Relaxed point defects in AlTe (P63/mmc)

Each is one defect in a periodic cell, named by the atoms that it adds and removes. Nearby atoms may have rearranged, and its site needn't be the most stable one. Unless it was free, the lattice is the bulk crystal's, which may come from another functional.

One Al vacancy (Al27Te28, charge +1), relaxed in r2SCAN+rVV10:
55
Lattice="8.1591 7.066 0 -2.0398 10.599 0 0 0 17.404" pbc="T T T"
Te 0.024 4.822 1.603
Te 4.159 4.848 1.688
Te 2.119 8.412 1.686
Te 4.024 11.848 1.746
Te 6.137 15.499 1.716
Te -0.239 12.088 2.4
Te 6.44 8.604 2.467
Al 2.014 5.985 2.811
Al 6.164 13.05 2.784
Al 0.054 9.505 2.987
Al 2.092 13.129 3.046
Al 6.138 5.988 3.051
Al 4.051 9.537 3.092
Al -0.016 2.02 4.726
Al 2.094 5.845 5.369
Al 6.084 12.886 5.362
Al 6.102 5.785 5.597
Al 0.039 9.32 5.558
Al 4.063 9.338 5.646
Al 2.059 12.929 5.604
Te 0.02 4.368 6.152
Te 6.273 8.214 6.643
Te -0.109 11.75 6.592
Te 6.161 15.164 6.75
Te 4.038 4.686 6.842
Te 2.031 8.093 6.825
Te 4.125 11.735 6.796
Te -0.018 2.345 10.603
Te 2.009 5.862 10.623
Te 6.102 5.872 10.617
Te -0.019 9.413 10.619
Te 4.068 9.398 10.627
Te 2.016 12.936 10.617
Te 6.111 12.93 10.612
Al -0.013 4.681 11.901
Al 4.069 4.693 11.883
Al 2.028 8.22 11.878
Al 6.127 8.225 11.883
Al -0.018 11.766 11.886
Al 4.073 11.763 11.879
Al 6.112 15.285 11.878
Al 6.101 15.304 14.449
Al -0.022 4.673 14.469
Al 4.068 4.699 14.453
Al 2.028 8.239 14.45
Al 6.128 8.241 14.451
Al -0.032 11.779 14.454
Al 4.052 11.775 14.451
Te 2.01 5.882 15.705
Te 6.097 5.888 15.713
Te -0.023 9.417 15.707
Te 4.065 9.415 15.707
Te 2.003 12.943 15.724
Te 6.089 12.946 15.713
Te -0.025 2.335 15.762

One Al vacancy (Al27Te28, charge -1), relaxed in r2SCAN+rVV10:
55
Lattice="8.1591 7.066 0 -2.0398 10.599 0 0 0 17.404" pbc="T T T"
Te 2.08 8.238 1.717
Te 4.119 4.74 1.789
Te 4.101 11.748 1.769
Te 6.157 15.303 1.777
Te -0.125 11.874 2.228
Te 0.039 4.498 2.321
Te 6.334 8.372 2.339
Al 6.152 5.829 3.125
Al 2.107 5.958 3.112
Al 0.055 9.369 3.072
Al 4.018 9.431 3.118
Al 2.115 12.977 3.076
Al 6.074 12.985 3.106
Al -0.031 2.394 4.411
Al 0.027 9.358 5.633
Al 2.096 12.989 5.627
Al 6.128 5.847 5.672
Al 2.077 5.967 5.669
Al 3.998 9.439 5.667
Al 6.046 12.997 5.66
Te -0.184 11.893 6.431
Te 0.001 4.518 6.478
Te 6.283 8.374 6.501
Te 4.089 4.723 6.966
Te 2.036 8.263 7.042
Te 4.056 11.774 6.989
Te 6.149 15.316 6.983
Te -0.014 2.35 10.468
Te 2.01 5.878 10.519
Te 6.1 5.892 10.519
Te -0.017 9.431 10.525
Te 4.071 9.412 10.522
Te 2.014 12.946 10.519
Te 6.107 12.946 10.517
Al -0.012 4.68 11.785
Al 4.068 4.706 11.787
Al 2.031 8.237 11.788
Al 6.134 8.25 11.785
Al -0.026 11.788 11.795
Al 4.07 11.772 11.788
Al 6.112 15.305 11.787
Al 6.138 8.25 14.349
Al -0.01 4.681 14.35
Al 4.073 4.705 14.353
Al 2.033 8.236 14.351
Al -0.026 11.79 14.36
Al 4.072 11.775 14.354
Al 6.114 15.307 14.352
Te 2.013 5.876 15.618
Te 6.104 5.894 15.622
Te -0.014 9.428 15.619
Te 4.074 9.412 15.614
Te 2.018 12.949 15.63
Te 6.112 12.948 15.622
Te -0.019 2.355 15.676

One Al vacancy (Al27Te28, charge -3), relaxed in r2SCAN+rVV10:
55
Lattice="8.1591 7.066 0 -2.0398 10.599 0 0 0 17.404" pbc="T T T"
Te 4.099 4.682 1.833
Te 2.05 8.236 1.798
Te 6.143 15.342 1.846
Te 0.017 11.789 1.855
Te 4.145 11.774 1.857
Te 0.041 4.604 1.992
Te 6.212 8.292 1.99
Al 2.033 5.889 3.08
Al 6.099 5.923 3.087
Al 4.095 9.378 3.081
Al 0.038 9.484 3.077
Al 2.03 12.898 3.078
Al 6.204 12.968 3.085
Al 0.039 2.297 4.413
Al 2.035 5.89 5.647
Al 6.1 5.917 5.644
Al 4.093 9.379 5.648
Al 6.199 12.968 5.639
Al 0.037 9.483 5.655
Al 2.034 12.901 5.65
Te 0.039 4.611 6.746
Te 6.206 8.286 6.752
Te 4.097 4.684 6.902
Te 2.049 8.235 6.936
Te 0.017 11.793 6.877
Te 4.146 11.772 6.878
Te 6.144 15.337 6.89
Te -0.036 2.363 10.511
Te 2.001 5.889 10.52
Te 6.085 5.9 10.514
Te -0.031 9.432 10.524
Te 4.052 9.428 10.525
Te 2.005 12.962 10.519
Te 6.086 12.961 10.521
Al -0.027 4.712 11.801
Al 4.058 4.72 11.801
Al 2.017 8.248 11.8
Al 6.103 8.251 11.8
Al -0.027 11.79 11.799
Al 4.054 11.787 11.802
Al 6.095 15.321 11.801
Al -0.025 4.714 14.366
Al 4.057 4.723 14.366
Al 2.017 8.249 14.365
Al 6.107 8.254 14.366
Al -0.026 11.793 14.366
Al 4.055 11.789 14.367
Al 6.096 15.323 14.366
Te 2.001 5.892 15.647
Te 6.085 5.901 15.649
Te -0.03 9.435 15.641
Te 4.052 9.427 15.637
Te 2.005 12.966 15.646
Te 6.089 12.962 15.644
Te -0.031 2.366 15.656

One Al vacancy (Al27Te28, charge -2, atomic moments summing to 0.5 μB), relaxed in r2SCAN+rVV10:
55
Lattice="8.1591 7.066 0 -2.0398 10.599 0 0 0 17.404" pbc="T T T"
Te 2.063 8.235 1.732
Te 4.103 4.689 1.801
Te 4.138 11.755 1.801
Te 6.145 15.326 1.804
Te -0.082 11.835 2.13
Te 0.049 4.551 2.162
Te 6.266 8.339 2.16
Al 2.084 5.934 3.09
Al 6.114 5.874 3.092
Al 0.055 9.386 3.087
Al 4.043 9.401 3.092
Al 2.1 12.93 3.092
Al 6.14 12.98 3.092
Al 0.006 2.368 4.38
Al 6.112 5.87 5.648
Al 6.134 12.984 5.649
Al 2.087 5.938 5.652
Al 0.052 9.383 5.654
Al 4.044 9.398 5.653
Al 2.098 12.937 5.65
Te 0.047 4.561 6.578
Te 6.266 8.332 6.587
Te -0.082 11.834 6.612
Te 4.101 4.692 6.948
Te 4.132 11.755 6.943
Te 6.141 15.327 6.942
Te 2.061 8.237 7.014
Te -0.032 2.363 10.468
Te 1.997 5.888 10.526
Te 6.087 5.902 10.516
Te -0.032 9.441 10.525
Te 4.058 9.425 10.534
Te 1.999 12.956 10.518
Te 6.091 12.962 10.515
Al -0.031 4.694 11.793
Al 4.058 4.716 11.795
Al 2.016 8.249 11.797
Al 6.124 8.259 11.796
Al -0.043 11.8 11.796
Al 4.057 11.789 11.797
Al 6.096 15.319 11.796
Al -0.029 4.692 14.361
Al 4.06 4.717 14.362
Al 2.02 8.25 14.36
Al 6.124 8.259 14.364
Al -0.039 11.801 14.365
Al 4.057 11.787 14.361
Al 6.096 15.318 14.362
Te 1.996 5.887 15.628
Te 6.087 5.902 15.642
Te -0.03 9.439 15.631
Te 4.06 9.425 15.628
Te 2.003 12.96 15.642
Te 6.092 12.958 15.639
Te -0.031 2.364 15.691

One Te vacancy (Al28Te27, charge +2), relaxed in r2SCAN+rVV10:
55
Lattice="8.1591 7.066 0 -2.0398 10.599 0 0 0 17.404" pbc="T T T"
Te 0.032 4.706 1.77
Te 4.115 4.711 1.787
Te 2.074 8.247 1.786
Te 6.156 8.25 1.768
Te 0.033 11.786 1.763
Te 4.111 11.778 1.782
Te 6.153 15.31 1.786
Al 0.027 2.357 3.039
Al 2.06 5.888 3.04
Al 6.144 5.898 3.043
Al 0.025 9.434 3.039
Al 4.11 9.424 3.044
Al 2.061 12.953 3.045
Al 6.145 12.953 3.042
Al 0.03 2.358 5.605
Al 2.057 5.887 5.604
Al 6.149 5.901 5.608
Al 0.029 9.434 5.603
Al 4.115 9.421 5.609
Al 2.058 12.948 5.61
Al 6.152 12.949 5.608
Te 0.036 4.705 6.887
Te 4.114 4.712 6.867
Te 2.075 8.245 6.867
Te 6.165 8.25 6.885
Te 0.029 11.778 6.889
Te 4.116 11.779 6.876
Te 6.158 15.31 6.869
Te 2.006 5.855 10.397
Te 6.088 5.878 10.422
Te -0.07 9.443 10.401
Te 4.05 9.419 10.421
Te 6.095 12.933 10.42
Te 2.023 12.975 10.432
Al 1.987 8.237 11.725
Al 4.04 4.709 11.785
Al 4.078 11.769 11.787
Al 6.09 15.321 11.778
Al -0.021 5.308 11.95
Al 5.578 7.931 11.951
Al 0.508 11.48 11.952
Al 2.006 8.233 14.341
Al 4.061 4.709 14.368
Al 4.056 11.777 14.367
Al 6.09 15.3 14.361
Al -0.011 4.798 14.456
Al 6.02 8.201 14.452
Al 0.051 11.718 14.456
Te -0.03 2.354 15.483
Te 4.003 9.436 15.649
Te 2.053 5.908 15.669
Te 6.091 5.858 15.665
Te -0.038 9.368 15.661
Te 2.034 12.967 15.665
Te 6.061 12.964 15.664

One Te vacancy (Al28Te27, charge -2), loosely relaxed in r2SCAN+rVV10:
55
Lattice="8.1591 7.066 0 -2.0398 10.599 0 0 0 17.404" pbc="T T T"
Te 0.022 4.717 1.822
Te 4.103 4.706 1.814
Te 2.066 8.237 1.816
Te 6.129 8.233 1.809
Te 0.032 11.764 1.821
Te 4.1 11.766 1.814
Te 6.138 15.305 1.821
Al 0.008 2.348 3.069
Al 2.059 5.885 3.102
Al 6.128 5.884 3.102
Al 0.015 9.409 3.098
Al 4.091 9.418 3.102
Al 6.123 12.949 3.098
Al 2.057 12.953 3.099
Al 0.004 2.347 5.628
Al 2.057 5.881 5.669
Al 6.129 5.883 5.671
Al 0.01 9.401 5.663
Al 4.084 9.417 5.67
Al 6.11 12.944 5.663
Al 2.047 12.955 5.667
Te 0.011 4.693 6.918
Te 2.06 8.234 6.95
Te 6.146 8.249 6.933
Te 0.004 11.77 6.918
Te 4.085 11.766 6.95
Te 6.137 15.296 6.94
Te 4.104 4.704 6.955
Te 0.007 9.382 10.519
Te 1.752 12.947 10.541
Te 5.964 12.936 10.517
Te 1.806 5.67 10.595
Te 6.145 6.077 10.561
Te 4.161 9.308 10.625
Al 4.065 4.747 11.696
Al 2.021 8.11 11.716
Al 7.067 8.74 11.7
Al 3.865 11.723 11.671
Al 6.073 15.319 11.711
Al -0.391 4.274 11.766
Al -0.502 11.728 11.786
Al 6.369 8.38 14.16
Al 4.049 11.811 14.234
Al -0.018 4.697 14.299
Al 4.108 4.741 14.266
Al 2.048 8.225 14.267
Al 0.018 11.826 14.323
Al 6.155 15.335 14.274
Te 4.151 9.415 15.423
Te 6.147 5.997 15.469
Te 2.049 5.894 15.573
Te 0.03 9.422 15.594
Te 2.08 13.003 15.611
Te 6.072 12.978 15.562
Te 0.078 2.415 15.761

One Te vacancy (Al28Te27, charge +1, atomic moments summing to 0.3 μB), relaxed in r2SCAN+rVV10:
55
Lattice="8.1591 7.066 0 -2.0398 10.599 0 0 0 17.404" pbc="T T T"
Te 0.024 4.718 1.799
Te 4.107 4.716 1.802
Te 2.068 8.242 1.799
Te 6.141 8.242 1.801
Te 0.029 11.772 1.802
Te 4.1 11.778 1.8
Te 6.146 15.311 1.805
Al 0.015 2.359 3.061
Al 2.054 5.889 3.071
Al 6.137 5.892 3.074
Al 0.021 9.42 3.072
Al 4.095 9.423 3.072
Al 2.054 12.96 3.071
Al 6.133 12.953 3.071
Al 0.012 2.355 5.622
Al 2.053 5.888 5.64
Al 6.138 5.895 5.64
Al 0.019 9.424 5.639
Al 4.092 9.415 5.64
Al 6.135 12.95 5.637
Al 2.051 12.957 5.636
Te 0.023 4.699 6.903
Te 4.107 4.713 6.906
Te 2.061 8.239 6.914
Te 6.15 8.251 6.905
Te 0.016 11.783 6.902
Te 4.099 11.772 6.901
Te 6.146 15.306 6.903
Te 1.905 5.777 10.512
Te 6.173 5.989 10.51
Te 4.125 9.358 10.506
Te -0.048 9.481 10.47
Te 6.128 12.877 10.478
Te 1.968 13.019 10.474
Al 4.077 4.784 11.749
Al 1.993 8.206 11.725
Al 4.027 11.763 11.725
Al -0.088 4.552 11.814
Al 6.217 8.339 11.814
Al 0.03 11.784 11.837
Al 6.129 15.283 11.75
Al 4.077 4.728 14.304
Al 2.01 8.239 14.279
Al 4.032 11.775 14.286
Al 6.128 15.29 14.306
Al -0.037 4.63 14.401
Al 6.183 8.292 14.393
Al -0.065 11.825 14.423
Te 4.043 9.412 15.545
Te 2.009 5.894 15.551
Te 6.12 5.895 15.557
Te -0.012 9.426 15.578
Te 6.067 12.94 15.572
Te 2.024 12.978 15.59
Te -0.018 2.357 15.759

One Te vacancy (Al28Te27, charge -1, atomic moments summing to 0.3 μB), relaxed in r2SCAN+rVV10:
55
Lattice="8.1591 7.066 0 -2.0398 10.599 0 0 0 17.404" pbc="T T T"
Te 0.023 4.721 1.829
Te 4.101 4.708 1.819
Te 2.065 8.238 1.817
Te 6.13 8.234 1.82
Te 0.035 11.766 1.828
Te 4.1 11.772 1.814
Te 6.14 15.309 1.824
Al 0.011 2.351 3.073
Al 2.06 5.889 3.105
Al 6.129 5.883 3.102
Al 0.017 9.41 3.102
Al 4.089 9.422 3.099
Al 2.06 12.955 3.101
Al 6.123 12.954 3.099
Al 0.011 2.35 5.63
Al 2.057 5.884 5.671
Al 6.133 5.883 5.668
Al 0.009 9.409 5.666
Al 4.085 9.421 5.666
Al 6.116 12.946 5.664
Al 2.05 12.955 5.667
Te 0.014 4.694 6.92
Te 4.106 4.707 6.948
Te 2.06 8.238 6.945
Te 6.149 8.251 6.922
Te 0.008 11.775 6.923
Te 4.09 11.77 6.945
Te 6.139 15.296 6.941
Te 0.007 9.459 10.519
Te 6.04 12.877 10.51
Te 1.807 12.983 10.544
Te 1.835 5.702 10.56
Te 6.21 6.071 10.559
Te 4.212 9.314 10.608
Al 4.09 4.793 11.702
Al 2.032 8.152 11.713
Al 6.867 8.663 11.725
Al 3.917 11.732 11.684
Al 6.132 15.281 11.71
Al -0.253 4.265 11.764
Al -0.478 11.859 11.758
Al 6.306 8.343 14.236
Al 4.041 11.786 14.24
Al -0.031 4.625 14.323
Al 4.089 4.757 14.259
Al 2.036 8.222 14.26
Al -0.082 11.84 14.326
Al 6.141 15.307 14.267
Te 2.011 5.883 15.547
Te 6.138 5.95 15.491
Te 0.01 9.433 15.546
Te 4.116 9.402 15.458
Te 2.026 12.99 15.533
Te 6.076 12.951 15.541
Te 0.019 2.386 15.804

One interstitial Al atom (Al29Te28, charge +1), relaxed in r2SCAN+rVV10:
57
Lattice="8.1591 7.066 0 -2.0398 10.599 0 0 0 17.404" pbc="T T T"
Te 4.048 4.675 1.688
Te 0.024 4.752 1.704
Te 2.127 8.217 1.738
Te 4.105 11.785 1.719
Te 6.149 8.239 1.834
Te 0.039 11.753 1.794
Te 6.129 15.301 1.788
Al 0.046 2.462 3.016
Al 6.029 5.815 3.008
Al 2.059 5.872 3.031
Al 0.092 9.357 3.007
Al 4.085 9.469 3.049
Al 6.121 12.926 3.038
Al 2.087 12.954 3.037
Al 6.118 17.652 4.297
Al 0.046 2.445 5.63
Al 6.044 5.818 5.628
Al 2.061 5.869 5.603
Al 0.084 9.359 5.624
Al 4.083 9.463 5.601
Al 2.091 12.95 5.603
Al 6.126 12.92 5.606
Te 6.147 8.236 6.813
Te 0.044 11.75 6.844
Te 0.029 4.746 6.931
Te 4.054 4.674 6.94
Te 2.118 8.213 6.897
Te 4.109 11.782 6.921
Te 6.134 15.296 6.851
Te -0.031 2.362 10.457
Te 2.013 5.899 10.481
Te 6.088 5.896 10.457
Te -0.032 9.431 10.458
Te 4.055 9.429 10.468
Te 2.002 12.96 10.462
Te 6.09 12.97 10.467
Al -0.025 4.713 11.732
Al 4.065 4.714 11.734
Al 6.102 8.248 11.733
Al 2.017 8.26 11.734
Al -0.027 11.782 11.732
Al 4.057 11.787 11.729
Al 6.097 15.325 11.733
Al -0.029 4.715 14.295
Al 4.063 4.716 14.296
Al 6.097 8.249 14.297
Al 2.017 8.261 14.295
Al -0.03 11.781 14.296
Al 4.058 11.786 14.295
Al 6.097 15.325 14.297
Te 2.008 5.899 15.549
Te -0.036 2.363 15.57
Te 6.087 5.898 15.573
Te -0.031 9.43 15.574
Te 4.053 9.433 15.566
Te 2.004 12.958 15.562
Te 6.087 12.97 15.566

One interstitial Al atom (Al29Te28, charge -1), loosely relaxed in r2SCAN+rVV10:
57
Lattice="8.1591 7.066 0 -2.0398 10.599 0 0 0 17.404" pbc="T T T"
Te -0.042 4.679 1.635
Te 2.164 8.198 1.734
Te 4.156 11.78 1.738
Te 4.159 4.713 1.801
Te 0.125 11.801 1.755
Te 6.154 15.342 1.827
Te 6.192 8.128 1.859
Al 2.01 5.777 2.94
Al 0.105 2.358 3.047
Al 0.114 9.395 2.951
Al 4.135 9.426 3.046
Al 2.136 12.972 3.046
Al 6.182 12.958 3.025
Al 4.7 6.598 3.745
Al 5.632 17.24 3.788
Al 2.198 5.897 5.489
Al -0.07 9.45 5.486
Al 0.083 2.283 5.58
Al 4.146 9.273 5.57
Al 2.155 12.906 5.606
Al 6.223 12.859 5.594
Al 6.166 5.907 5.8
Te 0.127 4.685 6.846
Te 2.052 8.217 6.779
Te 0.105 11.731 6.841
Te 4.105 4.641 6.924
Te 4.182 11.701 6.854
Te 6.216 15.214 6.888
Te 6.206 8.291 6.987
Te -0.002 2.38 10.467
Te 2.031 5.913 10.461
Te 6.108 5.901 10.46
Te -0.005 9.44 10.465
Te 4.064 9.441 10.467
Te 2.028 12.972 10.463
Te 6.115 12.972 10.462
Al 0.005 4.733 11.739
Al 4.074 4.729 11.732
Al 2.038 8.26 11.743
Al 6.12 8.262 11.724
Al 0.001 11.792 11.742
Al 4.081 11.798 11.734
Al 6.122 15.326 11.73
Al -0.003 4.732 14.303
Al 4.082 4.731 14.295
Al 2.035 8.264 14.306
Al 6.116 8.26 14.286
Al 0 11.795 14.305
Al 4.077 11.801 14.297
Al 6.118 15.34 14.292
Te -0.017 2.37 15.569
Te 2.034 5.906 15.569
Te 6.109 5.913 15.569
Te -0.013 9.443 15.58
Te 4.074 9.443 15.567
Te 2.03 12.979 15.575
Te 6.106 12.988 15.563

One interstitial Al atom (Al29Te28, charge -3), loosely relaxed in r2SCAN+rVV10:
57
Lattice="8.1591 7.066 0 -2.0398 10.599 0 0 0 17.404" pbc="T T T"
Te 0.022 11.753 1.223
Te 6.042 8.138 1.647
Te 0.027 4.821 1.653
Te 6.227 15.307 1.928
Te 4.037 4.672 1.951
Te 2.038 8.417 1.952
Te 4.025 11.825 2.012
Al 0.086 2.336 2.636
Al 6.169 5.855 3.067
Al 1.991 6.003 3.066
Al 1.556 12.867 3.135
Al 4.268 9.455 3.18
Al 6.179 12.87 3.16
Al -0.072 9.692 3.261
Al 1.457 1.396 4.619
Al 6.915 10.001 4.826
Al 2.073 5.733 5.598
Al 6.247 5.771 5.613
Al 4.145 9.18 5.711
Al 2.087 12.692 5.662
Al 6.252 12.819 5.696
Al 0.154 9.092 5.786
Te 0.117 4.415 6.786
Te 4.176 4.541 6.781
Te 6.313 8.12 6.817
Te 4.209 11.586 6.903
Te 6.14 15.142 7.039
Te 2.204 7.946 7.111
Te 0.189 11.506 7.124
Te 0.007 2.389 10.538
Te 2.028 5.911 10.508
Te 6.125 5.961 10.462
Te 4.091 9.495 10.474
Te 2.052 13.024 10.484
Te 6.135 12.984 10.509
Te 0.01 9.449 10.567
Al 0.015 4.748 11.8
Al 4.114 4.791 11.772
Al 2.111 8.278 11.773
Al 6.094 8.296 11.779
Al 0.05 11.842 11.785
Al 4.078 11.844 11.776
Al 6.088 15.349 11.764
Al 4.116 4.797 14.316
Al 2.121 8.281 14.315
Al 6.058 8.295 14.33
Al 0.047 11.836 14.335
Al 4.084 11.855 14.326
Al 6.086 15.351 14.314
Al 0.013 4.777 14.35
Te 0.009 9.44 15.531
Te -0.017 2.392 15.551
Te 2.055 5.941 15.612
Te 6.126 5.944 15.626
Te 4.071 9.505 15.643
Te 2.056 13.035 15.605
Te 6.117 13.011 15.616

One interstitial Al atom (Al29Te28, charge -2, atomic moments summing to 0.3 μB), loosely relaxed in r2SCAN+rVV10:
57
Lattice="8.1591 7.066 0 -2.0398 10.599 0 0 0 17.404" pbc="T T T"
Te 0.043 11.793 1.288
Te 0.03 4.83 1.646
Te 6.058 8.15 1.647
Te 4.046 4.694 1.942
Te 2.047 8.409 1.933
Te 6.214 15.311 1.913
Te 4.046 11.817 1.998
Al 0.052 2.362 2.66
Al 6.17 5.872 3.071
Al 1.989 6.009 3.07
Al 1.689 12.864 3.101
Al 4.267 9.441 3.179
Al -0.065 9.651 3.24
Al 6.194 12.887 3.159
Al 1.431 1.311 4.622
Al 6.922 10.035 4.86
Al 2.053 5.774 5.613
Al 6.231 5.798 5.615
Al 4.141 9.197 5.708
Al 2.025 12.729 5.67
Al 6.248 12.864 5.695
Al 0.161 9.097 5.772
Te 0.098 4.463 6.815
Te 4.155 4.56 6.784
Te 6.31 8.148 6.825
Te 4.176 11.625 6.856
Te 6.132 15.178 7.028
Te 2.211 7.979 7.124
Te 0.178 11.505 7.14
Te 0.002 2.39 10.509
Te 2.04 5.902 10.499
Te 6.119 5.934 10.477
Te 0.007 9.45 10.534
Te 4.092 9.463 10.479
Te 2.054 12.993 10.487
Te 6.129 12.978 10.48
Al 0.009 4.746 11.786
Al 4.101 4.747 11.767
Al 2.077 8.267 11.766
Al 6.123 8.28 11.773
Al 0.023 11.827 11.783
Al 4.098 11.813 11.764
Al 6.113 15.333 11.762
Al 0.008 4.774 14.347
Al 4.102 4.763 14.325
Al 2.077 8.276 14.325
Al 6.104 8.291 14.334
Al 0.028 11.821 14.345
Al 4.1 11.83 14.325
Al 6.118 15.344 14.322
Te -0.008 2.401 15.585
Te 2.057 5.933 15.616
Te 6.125 5.929 15.611
Te 0.008 9.439 15.577
Te 4.075 9.481 15.621
Te 2.062 13.012 15.606
Te 6.114 13.006 15.625

One interstitial Te atom (Al28Te29, charge +2), loosely relaxed in r2SCAN+rVV10:
57
Lattice="8.1591 7.066 0 -2.0398 10.599 0 0 0 17.404" pbc="T T T"
Te 4.102 4.718 1.726
Te 0.008 4.754 1.682
Te 6.113 8.242 1.677
Te 2.053 8.25 1.718
Te 0.042 11.782 1.711
Te 4.106 11.79 1.706
Te 6.137 15.33 1.713
Al -0.012 2.382 2.865
Al 0.01 9.427 2.95
Al 2.043 5.892 2.963
Al 6.133 5.912 2.967
Al 4.087 9.437 2.957
Al 2.072 12.965 2.951
Al 6.124 12.974 2.973
Al -0.076 2.432 5.398
Al 2.072 5.897 5.532
Al 6.138 5.898 5.539
Al 0.007 9.293 5.506
Al 4.062 9.442 5.522
Al 2.187 13.035 5.504
Al 6.112 12.982 5.541
Te 0.029 11.791 6.448
Te 0.017 4.724 6.747
Te 6.141 8.278 6.738
Te 4.113 4.732 6.826
Te 2.063 8.238 6.823
Te 4.112 11.774 6.834
Te 6.128 15.322 6.837
Te 0.881 1.875 9.156
Te 2.029 5.815 10.584
Te 6.113 5.948 10.571
Te 4.02 9.408 10.569
Te 6.093 12.941 10.598
Te 0.024 9.225 10.693
Te 2.223 12.965 10.686
Al 0.034 11.733 11.527
Te -0.322 2.503 11.559
Al 4.11 4.739 11.891
Al 2.109 8.137 11.933
Al 6.032 15.28 11.895
Al 4.178 11.692 11.965
Al -0.013 5.111 12.099
Al 5.695 8.048 12.105
Al -0.08 11.79 14.241
Al 4.054 4.765 14.46
Al 2.073 8.203 14.493
Al 4.102 11.731 14.512
Al 6.017 15.281 14.462
Al -0.04 4.856 14.635
Al 5.942 8.196 14.635
Te -0.063 9.46 15.542
Te 1.941 12.93 15.547
Te -0.046 2.355 15.605
Te 6.069 5.837 15.825
Te 2.063 5.905 15.841
Te 6.024 13.002 15.845
Te 3.976 9.454 15.873

One interstitial Te atom (Al28Te29, charge +4), relaxed in r2SCAN+rVV10:
57
Lattice="8.1591 7.066 0 -2.0398 10.599 0 0 0 17.404" pbc="T T T"
Te 6.119 17.657 0
Te 0.053 4.652 1.742
Te 4.125 4.786 1.746
Te 1.982 8.243 1.732
Te 4.082 11.79 1.767
Te 6.146 8.253 2.031
Te 0.006 11.771 2.039
Te 6.121 15.349 2.063
Al 6.174 12.797 3.047
Al 2.04 5.897 3.062
Al 3.911 9.468 3.056
Al 2.151 13.094 3.063
Al 0.012 2.46 3.262
Al 6.017 5.876 3.269
Al 0.105 9.374 3.259
Al 2.041 5.903 5.646
Al 6.165 13.013 5.648
Al 4.095 9.376 5.651
Al 1.973 12.989 5.661
Al 0 2.403 5.8
Al 6.078 5.897 5.811
Al 0.039 9.416 5.798
Te 4.087 11.792 6.752
Te 4.027 4.695 6.974
Te 0.01 4.787 6.96
Te 2.106 8.224 6.968
Te 6.109 8.28 6.987
Te 0.023 11.794 6.981
Te 6.126 15.3 6.966
Te -0.008 2.368 10.438
Te 6.095 5.875 10.422
Te 0.008 9.39 10.413
Te 4.011 9.444 10.437
Te 6.106 12.881 10.435
Te 2.091 12.975 10.431
Te 2.031 5.878 10.65
Al 6.079 8.253 11.606
Al 0.039 11.772 11.592
Al 6.119 15.264 11.597
Al 4.146 4.682 11.743
Al -0.049 4.659 11.753
Al 2.02 8.293 11.751
Al 4.078 11.766 11.756
Al 6.016 8.299 14.146
Al 0.092 11.795 14.135
Al 6.105 15.202 14.135
Al 3.965 4.574 14.34
Al 2.207 8.199 14.346
Al 4.078 11.771 14.34
Al -0.059 4.869 14.353
Te -0.005 2.321 15.35
Te 6.113 5.896 15.356
Te -0.03 9.412 15.364
Te 2.033 5.878 15.634
Te 4.136 9.426 15.67
Te 1.99 12.88 15.653
Te 6.065 13.015 15.662

One interstitial Te atom (Al28Te29, charge -2), relaxed in r2SCAN+rVV10:
57
Lattice="8.1591 7.066 0 -2.0398 10.599 0 0 0 17.404" pbc="T T T"
Te 6.59 8.049 1.197
Te 4.057 11.689 1.545
Te 1.92 8.231 1.565
Te 4.119 4.897 1.797
Te 5.998 15.139 1.779
Te 0.045 4.648 1.882
Te 0.138 11.779 1.852
Al -0.071 2.192 2.944
Al -0.081 9.283 2.891
Al 2.244 13.066 2.872
Al 2.033 6.038 3.023
Al 6.186 6.152 2.975
Al 5.999 12.756 2.991
Al 2.693 10.17 3.498
Te 4.866 8.828 4.055
Al 2.251 12.474 5.33
Al 0.32 9.373 5.415
Al -0.04 2.14 5.515
Al 6.296 5.887 5.548
Al 2.177 5.853 5.567
Al 6.119 12.784 5.552
Al 4.294 9.175 6.465
Te 4.244 4.551 6.619
Te 0.089 4.553 6.697
Te 0.13 11.692 6.706
Te 6.307 15.177 6.703
Te 1.994 8.058 7.106
Te 4.173 11.739 7.095
Te 6.508 7.97 7.302
Te 0.088 2.373 10.512
Te 2.121 5.882 10.474
Te 6.183 5.852 10.533
Te 0.059 9.432 10.476
Te 4.153 9.419 10.545
Te 2.105 12.953 10.463
Te 6.2 12.958 10.46
Al 0.084 4.737 11.759
Al 4.135 4.684 11.771
Al 2.09 8.231 11.763
Al 6.225 8.227 11.774
Al 0.094 11.778 11.766
Al 4.164 11.811 11.76
Al 6.217 15.29 11.768
Al 0.084 4.743 14.309
Al 4.129 4.695 14.315
Al 6.218 8.244 14.329
Al 2.094 8.252 14.326
Al 0.09 11.786 14.319
Al 4.161 11.796 14.325
Al 6.211 15.292 14.323
Te 6.178 5.86 15.542
Te 0.096 2.393 15.561
Te 2.106 5.9 15.601
Te 0.052 9.442 15.604
Te 4.147 9.422 15.562
Te 2.106 12.959 15.607
Te 6.195 12.952 15.612
